Relaxed structures from a DFT study of an adlayer of OH on Al/Co-terminated CoAl(110)

They can include metastable forms and reference structures, such as a clean host or a free molecule. Learned potentials proposed many of the starting structures, and made any amorphous part.

A slab (Al32Co32H8O8), relaxed in rev-vdW-DF2 with the first 32 atoms held:
80
Lattice="9.8332 0 0 -3.2777 9.2708 0 0 0 22.5" pbc="T T F"
Al 0 0 6
Co 2.458 0 6
Al 4.917 0 6
Co 7.375 0 6
Co -0.819 2.318 6
Al 1.639 2.318 6
Co 4.097 2.318 6
Al 6.555 2.318 6
Al -1.639 4.635 6
Co 0.819 4.635 6
Al 3.278 4.635 6
Co 5.736 4.635 6
Co -2.458 6.953 6
Al 0 6.953 6
Co 2.458 6.953 6
Al 4.917 6.953 6
Co 0.819 1.159 8.007
Al 3.278 1.159 8.007
Co 5.736 1.159 8.007
Al 8.194 1.159 8.007
Al 0 3.477 8.007
Co 2.458 3.477 8.007
Al 4.917 3.477 8.007
Co 7.375 3.477 8.007
Co -0.819 5.794 8.007
Al 1.639 5.794 8.007
Co 4.097 5.794 8.007
Al 6.555 5.794 8.007
Al -1.639 8.112 8.007
Co 0.819 8.112 8.007
Al 3.278 8.112 8.007
Co 5.736 8.112 8.007
Al -0.003 0.008 9.955
Al 4.903 0.004 9.987
Al 1.647 2.348 10.002
Co 4.092 2.307 10.043
Al 6.545 2.311 9.998
Al -1.633 4.629 9.97
Co 5.74 4.643 10.014
Al 3.277 4.653 10.008
Al -0.012 6.931 9.964
Co 7.371 6.946 10.029
Co 2.451 6.959 10.049
Al 4.92 6.986 9.994
Co -0.829 9.26 10.008
Co 7.348 0.025 10.063
Co 9.006 2.328 10.051
Co 0.825 4.63 10.072
Co 0.764 1.203 11.826
Co 7.274 3.562 11.844
Co -0.967 5.861 11.848
Co 0.658 8.142 11.811
Co 5.583 1.184 11.947
Co 4.039 5.964 11.877
Co 5.7 8.284 11.867
Al 4.915 3.52 12.04
Co 2.447 3.596 11.962
Al 3.109 1.158 12.139
Al 8.124 1.234 12.192
Al 0.008 3.488 12.237
Al 6.5 5.792 12.152
Al 1.572 5.854 12.209
Al -1.712 8.11 12.198
Al 3.218 8.151 12.202
O 6.825 0.369 13.403
O 8.395 2.76 13.385
O 0.18 5.074 13.378
O 1.787 7.43 13.378
O 3.779 3.583 13.538
O 4.277 1.129 13.592
O 5.261 5.825 13.563
O 6.864 8.119 13.61
H 3.928 4.464 13.944
H 4.166 2.028 14.008
H 5.328 6.699 13.998
H 6.18 0.663 14.091
H -3.042 8.983 14.059
H -0.193 5.321 14.246
H 1.362 7.795 14.178
H 8.015 2.997 14.253

A slab (Al32Co32H10O10), relaxed in rev-vdW-DF2 with the first 32 atoms held:
84
Lattice="9.8332 0 0 -3.2777 9.2708 0 0 0 22.5" pbc="T T F"
Al 0 0 6
Co 2.458 0 6
Al 4.917 0 6
Co 7.375 0 6
Co -0.819 2.318 6
Al 1.639 2.318 6
Co 4.097 2.318 6
Al 6.555 2.318 6
Al -1.639 4.635 6
Co 0.819 4.635 6
Al 3.278 4.635 6
Co 5.736 4.635 6
Co -2.458 6.953 6
Al 0 6.953 6
Co 2.458 6.953 6
Al 4.917 6.953 6
Co 0.819 1.159 8.007
Al 3.278 1.159 8.007
Co 5.736 1.159 8.007
Al 8.194 1.159 8.007
Al 0 3.477 8.007
Co 2.458 3.477 8.007
Al 4.917 3.477 8.007
Co 7.375 3.477 8.007
Co -0.819 5.794 8.007
Al 1.639 5.794 8.007
Co 4.097 5.794 8.007
Al 6.555 5.794 8.007
Al -1.639 8.112 8.007
Co 0.819 8.112 8.007
Al 3.278 8.112 8.007
Co 5.736 8.112 8.007
Al 4.917 0.024 9.926
Co 2.459 0.02 10.01
Al 1.625 2.317 9.968
Co 4.086 2.318 10.043
Al 6.547 2.3 9.992
Co 8.994 2.316 10.046
Al -1.621 4.642 9.986
Al 3.271 4.644 9.963
Co 5.727 4.624 10.043
Co -2.441 6.935 10.006
Al 4.926 6.949 10.008
Al 0.01 6.955 9.999
Al 6.54 9.26 9.991
Co 0.83 4.653 10.088
Co 2.449 6.956 10.082
Co 4.11 9.264 10.059
Co 5.873 0.982 11.842
Co 0.962 1.057 11.818
Co 2.615 3.355 11.808
Co 7.506 3.374 11.833
Co 4.188 5.655 11.847
Co 1.012 8.141 11.79
Co -0.81 5.822 11.932
Co 5.954 7.973 11.906
Al 6.622 5.687 12.146
Al -1.496 8.128 12.08
Al 4.992 3.319 12.211
Al 0.043 3.35 12.174
Al 3.453 8.034 12.199
Al 1.588 5.747 12.457
Al 3.055 1.296 13.135
Al 7.955 1.335 13.124
O 1.463 4.018 13.346
O -0.084 1.776 13.424
O 6.311 4.141 13.384
O 3.086 6.451 13.413
O -0.137 8.71 13.404
O 4.835 1.769 13.45
O 4.856 8.726 13.468
O 0.166 6.184 13.719
H 0.08 7.961 14.023
H 1.817 3.466 14.101
H 6.713 3.656 14.15
H 0.555 1.677 14.184
H 5.493 1.681 14.201
H -0.008 5.452 14.338
H 3.442 6.134 14.266
H 5.193 8.329 14.294
O 2.246 1.875 14.698
O 7.162 1.864 14.709
H 7.531 1.625 15.574
H 2.634 1.671 15.564

A slab (Al32Co32H10O10), relaxed in rev-vdW-DF2 with the first 32 atoms held:
84
Lattice="9.8332 0 0 -3.2777 9.2708 0 0 0 22.5" pbc="T T F"
Al 0 0 6
Co 2.458 0 6
Al 4.917 0 6
Co 7.375 0 6
Co -0.819 2.318 6
Al 1.639 2.318 6
Co 4.097 2.318 6
Al 6.555 2.318 6
Al -1.639 4.635 6
Co 0.819 4.635 6
Al 3.278 4.635 6
Co 5.736 4.635 6
Co -2.458 6.953 6
Al 0 6.953 6
Co 2.458 6.953 6
Al 4.917 6.953 6
Co 0.819 1.159 8.007
Al 3.278 1.159 8.007
Co 5.736 1.159 8.007
Al 8.194 1.159 8.007
Al 0 3.477 8.007
Co 2.458 3.477 8.007
Al 4.917 3.477 8.007
Co 7.375 3.477 8.007
Co -0.819 5.794 8.007
Al 1.639 5.794 8.007
Co 4.097 5.794 8.007
Al 6.555 5.794 8.007
Al -1.639 8.112 8.007
Co 0.819 8.112 8.007
Al 3.278 8.112 8.007
Co 5.736 8.112 8.007
Al 1.635 9.247 9.943
Al 0.004 0.026 9.979
Co 2.462 0 9.997
Al 1.648 2.349 9.974
Co 4.099 2.313 10.043
Al 6.549 2.313 9.979
Co 8.992 2.339 10.05
Al 8.176 4.635 10.002
Co 0.795 4.66 10.046
Al 3.291 4.654 9.981
Al -0.009 6.942 9.978
Co 2.464 6.95 10.038
Al 4.926 6.969 10.001
Co 4.102 9.267 10.046
Co 5.734 4.613 10.115
Co 7.368 6.93 10.058
Co 5.574 1.181 11.79
Co 0.805 1.306 11.842
Co 2.406 3.627 11.849
Co 0.699 8.176 11.826
Co 7.286 3.472 11.903
Co -0.914 5.819 11.933
Co 4.011 5.921 11.877
Co 5.721 8.262 11.885
Al -1.659 8.156 12.025
Al 3.222 1.112 12.148
Al 8.134 1.17 12.176
Al -0.018 3.507 12.164
Al 6.419 5.828 12.209
Al 1.586 5.882 12.176
Al 3.22 8.18 12.189
Al 4.785 3.37 12.347
O 6.719 0.47 13.37
O 8.548 2.63 13.36
O 0.349 4.962 13.383
O 1.821 7.409 13.388
O 1.963 1.158 13.545
O -2.834 8.218 13.523
O 3.371 3.447 13.61
O 6.142 3.514 13.615
O 5.035 5.831 13.61
O 7.739 5.832 13.572
H -2.684 9.104 13.919
H 2.067 2.036 13.974
H 7.899 2.964 14.029
H -2.23 6.718 13.998
H 5.015 6.723 14.003
H 3.407 4.317 14.055
H 6.027 4.354 14.117
H -0.312 5.249 14.061
H 6.298 0.832 14.174
H 1.404 7.672 14.23

A slab (Al32Co32H10O10), relaxed in rev-vdW-DF2 with the first 32 atoms held:
84
Lattice="9.8332 0 0 -3.2777 9.2708 0 0 0 22.5" pbc="T T F"
Al 0 0 6
Co 2.458 0 6
Al 4.917 0 6
Co 7.375 0 6
Co -0.819 2.318 6
Al 1.639 2.318 6
Co 4.097 2.318 6
Al 6.555 2.318 6
Al -1.639 4.635 6
Co 0.819 4.635 6
Al 3.278 4.635 6
Co 5.736 4.635 6
Co -2.458 6.953 6
Al 0 6.953 6
Co 2.458 6.953 6
Al 4.917 6.953 6
Co 0.819 1.159 8.007
Al 3.278 1.159 8.007
Co 5.736 1.159 8.007
Al 8.194 1.159 8.007
Al 0 3.477 8.007
Co 2.458 3.477 8.007
Al 4.917 3.477 8.007
Co 7.375 3.477 8.007
Co -0.819 5.794 8.007
Al 1.639 5.794 8.007
Co 4.097 5.794 8.007
Al 6.555 5.794 8.007
Al -1.639 8.112 8.007
Co 0.819 8.112 8.007
Al 3.278 8.112 8.007
Co 5.736 8.112 8.007
Al 3.282 4.636 9.944
Al -1.633 4.663 9.935
Al 4.917 0.002 10.021
Al 1.63 2.298 9.98
Co 4.097 2.294 10.021
Al 6.548 2.313 10.006
Co 5.747 4.663 9.999
Al -0.007 6.942 10.003
Al 4.915 6.965 9.958
Co 7.368 6.951 10.033
Al 6.545 9.268 9.956
Co 7.384 0.02 10.09
Co 8.996 2.317 10.09
Co 0.831 4.619 10.053
Co 2.442 6.955 10.054
Co -0.822 9.27 10.08
Co 0.946 0.987 11.817
Co 2.663 3.363 11.784
Co 7.575 3.489 11.791
Co 4.234 5.717 11.785
Co 5.891 7.987 11.814
Co -0.685 5.608 11.86
Co 0.926 8.004 11.889
Co 5.691 1.183 11.958
Al 5.063 3.517 12.05
Al 0.162 3.342 12.241
Al -1.588 7.933 12.202
Al 3.335 8.042 12.159
Al 1.739 5.66 12.258
Al 8.124 1.133 12.5
Al 3.303 1.158 12.679
Al 6.249 5.902 13.146
O -0.15 1.774 13.408
O 1.53 4.041 13.41
O 6.393 4.046 13.411
O 3.088 6.493 13.353
O -0.252 8.641 13.419
O 4.749 8.666 13.35
O -1.77 6.323 13.457
O 6.709 1.558 13.771
H 6.599 3.263 13.999
H 2.076 3.428 13.998
H 3.677 6.295 14.128
H 5.07 8.109 14.115
H 0.288 1.528 14.247
H -1.265 6.083 14.257
H 0.011 8.407 14.329
H 6.561 0.837 14.407
O 3.003 1.921 14.357
O 5.462 6.495 14.701
H 3.808 2.256 14.788
H 5.785 6.243 15.579

A slab (Al32Co32H10O10), relaxed in rev-vdW-DF2 with the first 32 atoms held:
84
Lattice="9.8332 0 0 -3.2777 9.2708 0 0 0 22.5" pbc="T T F"
Al 0 0 6
Co 2.458 0 6
Al 4.917 0 6
Co 7.375 0 6
Co -0.819 2.318 6
Al 1.639 2.318 6
Co 4.097 2.318 6
Al 6.555 2.318 6
Al -1.639 4.635 6
Co 0.819 4.635 6
Al 3.278 4.635 6
Co 5.736 4.635 6
Co -2.458 6.953 6
Al 0 6.953 6
Co 2.458 6.953 6
Al 4.917 6.953 6
Co 0.819 1.159 8.007
Al 3.278 1.159 8.007
Co 5.736 1.159 8.007
Al 8.194 1.159 8.007
Al 0 3.477 8.007
Co 2.458 3.477 8.007
Al 4.917 3.477 8.007
Co 7.375 3.477 8.007
Co -0.819 5.794 8.007
Al 1.639 5.794 8.007
Co 4.097 5.794 8.007
Al 6.555 5.794 8.007
Al -1.639 8.112 8.007
Co 0.819 8.112 8.007
Al 3.278 8.112 8.007
Co 5.736 8.112 8.007
Al 0.008 0.017 9.985
Co 2.468 0.013 10.028
Al 1.647 2.348 9.992
Al 6.537 2.3 9.969
Co 9.012 2.316 10.032
Co 5.745 4.649 10.028
Al 8.192 4.633 9.982
Al 3.285 4.653 9.985
Al -0.019 6.936 9.969
Co 2.457 6.951 10.032
Al 4.925 6.984 9.992
Al 1.637 9.268 9.982
Co 7.36 0.02 10.063
Co 4.082 2.286 10.055
Co 0.804 4.655 10.063
Co 7.36 6.922 10.055
Co 7.23 3.515 11.802
Co 0.675 8.151 11.802
Co 5.629 1.179 11.926
Co 0.757 1.317 11.862
Co 2.458 3.591 11.885
Co -0.926 5.814 11.926
Co 4.035 5.952 11.862
Co 5.736 8.226 11.885
Al 4.883 3.489 12.028
Al -1.673 8.125 12.028
Al 8.161 1.23 12.19
Al -0.06 3.505 12.158
Al 1.605 5.865 12.19
Al 3.218 8.141 12.158
Al 3.151 1.067 12.384
Al 6.429 5.702 12.384
O 6.936 0.299 13.374
O 8.367 2.79 13.369
O 0.381 4.935 13.374
O 1.812 7.426 13.369
O 3.692 3.53 13.513
O -2.864 8.165 13.513
O 1.734 1.172 13.652
O 4.521 1.158 13.665
O -2.035 5.794 13.665
O 5.011 5.807 13.652
H 3.833 4.423 13.906
H -2.722 9.059 13.906
H 6.258 0.616 14.026
H -0.299 5.252 14.026
H 1.714 2.041 14.095
H 4.373 2.046 14.08
H -2.182 6.681 14.081
H 4.992 6.676 14.095
H 7.975 3.121 14.2
H 1.42 7.757 14.2

A slab (Al32Co32H12O12), relaxed in rev-vdW-DF2 with the first 32 atoms held:
88
Lattice="9.8332 0 0 -3.2777 9.2708 0 0 0 22.5" pbc="T T F"
Al 0 0 6
Co 2.458 0 6
Al 4.917 0 6
Co 7.375 0 6
Co -0.819 2.318 6
Al 1.639 2.318 6
Co 4.097 2.318 6
Al 6.555 2.318 6
Al -1.639 4.635 6
Co 0.819 4.635 6
Al 3.278 4.635 6
Co 5.736 4.635 6
Co -2.458 6.953 6
Al 0 6.953 6
Co 2.458 6.953 6
Al 4.917 6.953 6
Co 0.819 1.159 8.007
Al 3.278 1.159 8.007
Co 5.736 1.159 8.007
Al 8.194 1.159 8.007
Al 0 3.477 8.007
Co 2.458 3.477 8.007
Al 4.917 3.477 8.007
Co 7.375 3.477 8.007
Co -0.819 5.794 8.007
Al 1.639 5.794 8.007
Co 4.097 5.794 8.007
Al 6.555 5.794 8.007
Al -1.639 8.112 8.007
Co 0.819 8.112 8.007
Al 3.278 8.112 8.007
Co 5.736 8.112 8.007
Al 4.89 0.019 9.938
Al 9.807 0.019 9.939
Al 3.251 4.654 9.938
Al 8.168 4.654 9.938
Al 1.642 2.316 10.001
Al 6.559 2.315 10.001
Al 0.003 6.951 10.001
Al 4.92 6.951 10.001
Co 2.447 -0.001 10.059
Co 7.364 -0.001 10.06
Co -0.823 2.329 10.059
Co 4.094 2.328 10.06
Co 0.808 4.635 10.059
Co 5.724 4.634 10.059
Co -2.461 6.964 10.06
Co 2.455 6.964 10.06
Co 0.978 0.955 11.819
Co 5.894 0.955 11.82
Co 2.703 3.394 11.82
Co 7.62 3.395 11.819
Co -0.661 5.591 11.819
Co 4.257 5.59 11.819
Co 1.064 8.031 11.82
Co 5.981 8.029 11.82
Al 0.203 3.334 12.216
Al 5.119 3.333 12.217
Al -1.436 7.969 12.217
Al 3.481 7.968 12.216
Al 3.104 1.282 13.078
Al 8.021 1.28 13.076
Al 1.466 5.917 13.076
Al 6.384 5.915 13.077
O -0.033 1.783 13.423
O 4.883 1.783 13.426
O 1.584 4.073 13.424
O 6.503 4.071 13.424
O -1.67 6.416 13.424
O 3.245 6.418 13.424
O -0.056 8.709 13.427
O 4.864 8.707 13.425
H 0.616 1.659 14.175
H 5.532 1.658 14.178
H 1.917 3.503 14.177
H 6.839 3.498 14.174
H -1.02 6.292 14.175
H 3.896 6.292 14.175
H 0.28 8.137 14.177
H 5.198 8.136 14.176
O 2.301 1.849 14.662
O 7.222 1.85 14.66
O 0.665 6.485 14.661
O 5.582 6.482 14.66
H 2.674 1.578 15.515
H 7.606 1.593 15.513
H 1.045 6.221 15.514
H 5.956 6.213 15.513

A slab (Al32Co32H12O12), relaxed in rev-vdW-DF2 with the first 32 atoms held:
88
Lattice="9.8332 0 0 -3.2777 9.2708 0 0 0 22.5" pbc="T T F"
Al 0 0 6
Co 2.458 0 6
Al 4.917 0 6
Co 7.375 0 6
Co -0.819 2.318 6
Al 1.639 2.318 6
Co 4.097 2.318 6
Al 6.555 2.318 6
Al -1.639 4.635 6
Co 0.819 4.635 6
Al 3.278 4.635 6
Co 5.736 4.635 6
Co -2.458 6.953 6
Al 0 6.953 6
Co 2.458 6.953 6
Al 4.917 6.953 6
Co 0.819 1.159 8.007
Al 3.278 1.159 8.007
Co 5.736 1.159 8.007
Al 8.194 1.159 8.007
Al 0 3.477 8.007
Co 2.458 3.477 8.007
Al 4.917 3.477 8.007
Co 7.375 3.477 8.007
Co -0.819 5.794 8.007
Al 1.639 5.794 8.007
Co 4.097 5.794 8.007
Al 6.555 5.794 8.007
Al -1.639 8.112 8.007
Co 0.819 8.112 8.007
Al 3.278 8.112 8.007
Co 5.736 8.112 8.007
Al 9.82 0.02 9.941
Al 3.255 4.641 9.941
Al 8.186 4.641 9.941
Al 4.911 0.003 9.969
Al 1.646 2.313 10.002
Al 6.552 2.288 9.995
Co 5.735 4.624 10.037
Al 4.939 6.937 9.977
Co -2.449 6.958 10.037
Al 0.027 6.966 9.995
Co 4.106 2.316 10.055
Co 9.004 2.322 10.053
Co 0.812 4.643 10.053
Co 2.462 6.968 10.067
Co -0.815 9.263 10.055
Co 4.086 9.262 10.067
Co 0.919 1.032 11.833
Co 2.61 3.425 11.833
Co 7.543 3.377 11.808
Co 4.204 5.596 11.81
Co -0.671 5.67 11.809
Co 5.959 8.079 11.811
Co 5.775 1.061 11.915
Co 0.922 8.106 11.914
Al 3.63 7.863 12.135
Al 0.115 3.395 12.218
Al 5.024 3.366 12.191
Al 6.644 5.731 12.209
Al -1.5 8.048 12.191
Al 2.985 1.366 13.143
Al 7.999 1.399 13.108
Al 1.345 5.898 13.105
O 2.382 8.744 13.082
O 6.374 4.179 13.364
O 3.175 6.298 13.423
O -1.818 6.506 13.365
O 4.952 8.812 13.425
O -0.068 1.849 13.471
O 4.748 1.946 13.511
O 1.511 4.083 13.471
O -0.254 8.781 13.511
H 6.782 3.699 14.129
H -1.23 6.282 14.128
H 2.328 8.783 14.054
H 0.579 1.741 14.227
H 5.426 1.855 14.242
H 1.83 3.51 14.228
H 3.669 5.934 14.178
H 0.064 8.17 14.238
H 5.459 8.463 14.178
O 7.137 1.855 14.693
O 0.633 6.561 14.692
O 2.206 1.918 14.752
H 0.914 6.205 15.55
H 2.588 1.644 15.6
H 7.565 1.712 15.552

A slab (Al32Co32H12O12), relaxed in rev-vdW-DF2 with the first 32 atoms held:
88
Lattice="9.8332 0 0 -3.2777 9.2708 0 0 0 22.5" pbc="T T F"
Al 0 0 6
Co 2.458 0 6
Al 4.917 0 6
Co 7.375 0 6
Co -0.819 2.318 6
Al 1.639 2.318 6
Co 4.097 2.318 6
Al 6.555 2.318 6
Al -1.639 4.635 6
Co 0.819 4.635 6
Al 3.278 4.635 6
Co 5.736 4.635 6
Co -2.458 6.953 6
Al 0 6.953 6
Co 2.458 6.953 6
Al 4.917 6.953 6
Co 0.819 1.159 8.007
Al 3.278 1.159 8.007
Co 5.736 1.159 8.007
Al 8.194 1.159 8.007
Al 0 3.477 8.007
Co 2.458 3.477 8.007
Al 4.917 3.477 8.007
Co 7.375 3.477 8.007
Co -0.819 5.794 8.007
Al 1.639 5.794 8.007
Co 4.097 5.794 8.007
Al 6.555 5.794 8.007
Al -1.639 8.112 8.007
Co 0.819 8.112 8.007
Al 3.278 8.112 8.007
Co 5.736 8.112 8.007
Al 1.661 2.302 9.972
Al 6.569 2.308 9.963
Al -1.616 4.62 9.972
Al 3.292 4.626 9.963
Al 0.014 6.943 9.963
Al 4.939 6.937 9.972
Al -3.264 9.261 9.963
Al 1.661 9.255 9.972
Co -0.81 2.316 10.063
Co 4.102 2.309 10.063
Co 0.824 4.627 10.063
Co 5.746 4.634 10.063
Co -2.454 6.945 10.063
Co 2.468 6.952 10.063
Co -0.81 9.269 10.063
Co 4.102 9.262 10.063
Co 0.584 1.344 11.81
Co 5.483 1.319 11.81
Co 2.205 3.637 11.81
Co 7.139 3.661 11.81
Co -1.072 5.955 11.81
Co 3.861 5.979 11.81
Co 0.583 8.297 11.81
Co 5.483 8.272 11.81
Al 7.977 1.312 12.262
Al 4.7 3.63 12.261
Al 1.422 5.948 12.262
Al -1.857 8.266 12.263
Al 3.418 1.059 13.098
Al 0.141 3.377 13.098
Al 6.696 5.695 13.098
Al 3.419 8.012 13.099
O 1.632 0.587 13.439
O 6.545 0.583 13.439
O 3.268 2.901 13.438
O 8.188 2.905 13.438
O -0.01 5.219 13.438
O 4.909 5.222 13.438
O 1.632 7.54 13.438
O 6.545 7.536 13.439
H 5.926 0.847 14.174
H 1.177 1.083 14.175
H 2.65 3.165 14.174
H 7.732 3.4 14.174
H -0.629 5.482 14.174
H 4.454 5.715 14.174
H 5.926 7.799 14.175
H 1.177 8.035 14.174
O 4.181 0.521 14.697
O 0.903 2.838 14.698
O 7.458 5.156 14.697
O 4.181 7.474 14.698
H 3.768 0.816 15.524
H 0.487 3.129 15.525
H 7.044 5.448 15.524
H 3.769 7.77 15.525

A slab (Al32Co32H12O12), relaxed in rev-vdW-DF2 with the first 32 atoms held:
88
Lattice="9.8332 0 0 -3.2777 9.2708 0 0 0 22.5" pbc="T T F"
Al 0 0 6
Co 2.458 0 6
Al 4.917 0 6
Co 7.375 0 6
Co -0.819 2.318 6
Al 1.639 2.318 6
Co 4.097 2.318 6
Al 6.555 2.318 6
Al -1.639 4.635 6
Co 0.819 4.635 6
Al 3.278 4.635 6
Co 5.736 4.635 6
Co -2.458 6.953 6
Al 0 6.953 6
Co 2.458 6.953 6
Al 4.917 6.953 6
Co 0.819 1.159 8.007
Al 3.278 1.159 8.007
Co 5.736 1.159 8.007
Al 8.194 1.159 8.007
Al 0 3.477 8.007
Co 2.458 3.477 8.007
Al 4.917 3.477 8.007
Co 7.375 3.477 8.007
Co -0.819 5.794 8.007
Al 1.639 5.794 8.007
Co 4.097 5.794 8.007
Al 6.555 5.794 8.007
Al -1.639 8.112 8.007
Co 0.819 8.112 8.007
Al 3.278 8.112 8.007
Co 5.736 8.112 8.007
Al 0.01 0.017 9.96
Co 7.355 0.016 10.035
Al 1.649 2.335 9.96
Al 6.543 2.308 9.99
Co 8.994 2.334 10.035
Al 8.182 4.626 9.99
Co 0.799 4.652 10.035
Al 3.288 4.653 9.96
Al -0.012 6.944 9.99
Co 2.438 6.969 10.035
Al 4.926 6.97 9.96
Al 1.627 9.261 9.99
Co 4.113 2.296 10.078
Co 5.752 4.614 10.078
Co -2.443 6.931 10.078
Co -0.804 9.249 10.078
Co 0.791 1.272 11.82
Co 2.429 3.59 11.819
Co 4.068 5.907 11.819
Co 5.707 8.225 11.819
Co 5.672 1.136 11.902
Co 7.311 3.454 11.901
Co -0.884 5.772 11.902
Co 0.755 8.089 11.901
Al 8.189 1.169 12.144
Al -0.005 3.487 12.145
Al 1.634 5.805 12.144
Al 3.272 8.122 12.144
Al 3.163 1.19 12.171
Al 4.802 3.508 12.171
Al 6.441 5.826 12.171
Al -1.753 8.143 12.171
O 6.914 0.313 13.358
O 8.553 2.63 13.359
O 0.359 4.948 13.359
O 1.997 7.266 13.359
O 4.469 1.202 13.522
O 6.107 3.52 13.522
O 7.746 5.838 13.522
O -0.448 8.155 13.522
O 1.761 1.207 13.58
O 3.399 3.525 13.58
O 5.038 5.842 13.58
O 6.677 8.16 13.58
H 4.356 2.043 14.027
H 1.832 2.102 13.969
H 3.471 4.419 13.969
H 5.994 4.361 14.027
H -2.199 6.678 14.027
H 5.109 6.737 13.969
H -0.561 8.996 14.027
H -3.084 9.055 13.969
H 6.298 0.622 14.064
H 7.936 2.94 14.063
H -0.257 5.257 14.064
H 1.381 7.576 14.063

A slab (Al32Co32H14O14), relaxed in rev-vdW-DF2 with the first 32 atoms held:
92
Lattice="9.8332 0 0 -3.2777 9.2708 0 0 0 22.5" pbc="T T F"
Al 0 0 6
Co 2.458 0 6
Al 4.917 0 6
Co 7.375 0 6
Co -0.819 2.318 6
Al 1.639 2.318 6
Co 4.097 2.318 6
Al 6.555 2.318 6
Al -1.639 4.635 6
Co 0.819 4.635 6
Al 3.278 4.635 6
Co 5.736 4.635 6
Co -2.458 6.953 6
Al 0 6.953 6
Co 2.458 6.953 6
Al 4.917 6.953 6
Co 0.819 1.159 8.007
Al 3.278 1.159 8.007
Co 5.736 1.159 8.007
Al 8.194 1.159 8.007
Al 0 3.477 8.007
Co 2.458 3.477 8.007
Al 4.917 3.477 8.007
Co 7.375 3.477 8.007
Co -0.819 5.794 8.007
Al 1.639 5.794 8.007
Co 4.097 5.794 8.007
Al 6.555 5.794 8.007
Al -1.639 8.112 8.007
Co 0.819 8.112 8.007
Al 3.278 8.112 8.007
Co 5.736 8.112 8.007
Al 9.821 0.021 9.933
Al 8.157 4.623 9.947
Al 3.224 4.659 9.942
Al 4.922 0.031 9.964
Al 1.623 2.295 9.969
Al 6.547 2.316 10.022
Co 8.993 2.313 10.049
Co 0.809 4.626 10.05
Co -2.45 6.95 10.038
Al 0.026 6.95 9.991
Al 4.935 6.975 9.951
Co 7.361 0.008 10.09
Co 4.102 2.344 10.119
Co 5.714 4.643 10.067
Co 2.472 6.978 10.067
Co -0.806 9.251 10.062
Co 0.978 0.99 11.813
Co 2.724 3.287 11.795
Co 4.388 5.543 11.751
Co -0.68 5.612 11.781
Co 6.017 8.023 11.781
Co 5.759 1.118 11.931
Co 7.537 3.388 11.862
Co 0.92 8.139 11.871
Al 0.143 3.338 12.163
Al 3.67 7.779 12.204
Al -1.482 7.976 12.189
Al 1.411 5.86 12.944
O 2.375 8.737 13.023
Al 8.029 1.264 13.059
Al 4.767 3.651 13.143
Al 6.459 5.958 13.088
Al 3.04 1.32 13.201
O 1.512 4.034 13.345
O 3.179 6.271 13.303
O -0.053 1.792 13.405
O -1.599 6.402 13.395
O 4.941 8.688 13.379
O 6.593 4.088 13.54
O -0.241 8.744 13.506
O 4.827 1.864 13.683
H 3.571 5.606 14.025
H 2.273 8.724 13.995
H 1.82 3.483 14.125
H -0.915 6.285 14.124
H 5.3 8.087 14.119
H 0.541 1.722 14.204
H 0.109 8.134 14.218
H 5.575 1.675 14.339
H 7.003 3.571 14.284
O 0.695 6.493 14.572
O 7.231 1.724 14.688
O 2.2 1.889 14.743
O 4.112 4.406 14.717
O 5.865 6.646 14.719
H 4.789 4.925 15.197
H 6.595 6.849 15.328
H 1.075 6.148 15.397
H 7.62 1.394 15.514
H 2.74 2.126 15.513

A slab (Al32Co32H14O14), relaxed in rev-vdW-DF2 with the first 32 atoms held:
92
Lattice="9.8332 0 0 -3.2777 9.2708 0 0 0 22.5" pbc="T T F"
Al 0 0 6
Co 2.458 0 6
Al 4.917 0 6
Co 7.375 0 6
Co -0.819 2.318 6
Al 1.639 2.318 6
Co 4.097 2.318 6
Al 6.555 2.318 6
Al -1.639 4.635 6
Co 0.819 4.635 6
Al 3.278 4.635 6
Co 5.736 4.635 6
Co -2.458 6.953 6
Al 0 6.953 6
Co 2.458 6.953 6
Al 4.917 6.953 6
Co 0.819 1.159 8.007
Al 3.278 1.159 8.007
Co 5.736 1.159 8.007
Al 8.194 1.159 8.007
Al 0 3.477 8.007
Co 2.458 3.477 8.007
Al 4.917 3.477 8.007
Co 7.375 3.477 8.007
Co -0.819 5.794 8.007
Al 1.639 5.794 8.007
Co 4.097 5.794 8.007
Al 6.555 5.794 8.007
Al -1.639 8.112 8.007
Co 0.819 8.112 8.007
Al 3.278 8.112 8.007
Co 5.736 8.112 8.007
Al 9.823 0.025 9.925
Al 3.22 4.653 9.942
Al 4.922 0.031 9.964
Al 1.626 2.297 9.971
Al 6.545 2.315 10.018
Co 8.993 2.313 10.044
Al 8.153 4.622 9.951
Co -2.45 6.952 10.039
Al 0.027 6.954 9.987
Al 4.936 6.973 9.954
Co 7.362 0.008 10.088
Co 4.101 2.342 10.121
Co 0.808 4.626 10.051
Co 5.711 4.643 10.072
Co 2.473 6.977 10.072
Co -0.805 9.252 10.06
Co 4.367 5.539 11.75
Co 0.97 0.991 11.808
Co 2.704 3.29 11.809
Co -0.663 5.614 11.774
Co 6.019 8.041 11.773
Co 5.775 1.109 11.93
Co 7.54 3.367 11.861
Co 0.922 8.139 11.87
Al 0.133 3.333 12.163
Al 3.685 7.783 12.21
Al -1.48 7.982 12.186
Al 1.398 5.873 12.963
O 2.378 8.724 13.023
Al 8.032 1.242 13.088
Al 4.789 3.631 13.101
Al 6.441 5.971 13.091
Al 3.049 1.313 13.177
O 3.177 6.258 13.325
O -0.056 1.795 13.403
O 1.489 4.043 13.373
O -1.613 6.407 13.353
O 4.952 8.67 13.392
O 6.601 4.1 13.515
O -0.244 8.742 13.515
O 4.839 1.851 13.667
H 3.567 5.629 14.041
H 2.272 8.722 13.995
H -1.012 6.314 14.143
H 5.311 8.022 14.126
H 0.595 1.701 14.163
H 1.752 3.538 14.184
H 0.119 8.104 14.204
H 5.592 1.67 14.326
H 6.978 3.647 14.309
O 0.697 6.532 14.583
O 7.213 1.692 14.7
O 4.205 4.37 14.723
O 5.902 6.695 14.685
O 2.209 1.88 14.752
H 3.613 3.778 15.22
H 5.296 6.111 15.179
H 1.072 6.241 15.43
H 7.575 1.332 15.527
H 2.377 1.401 15.58
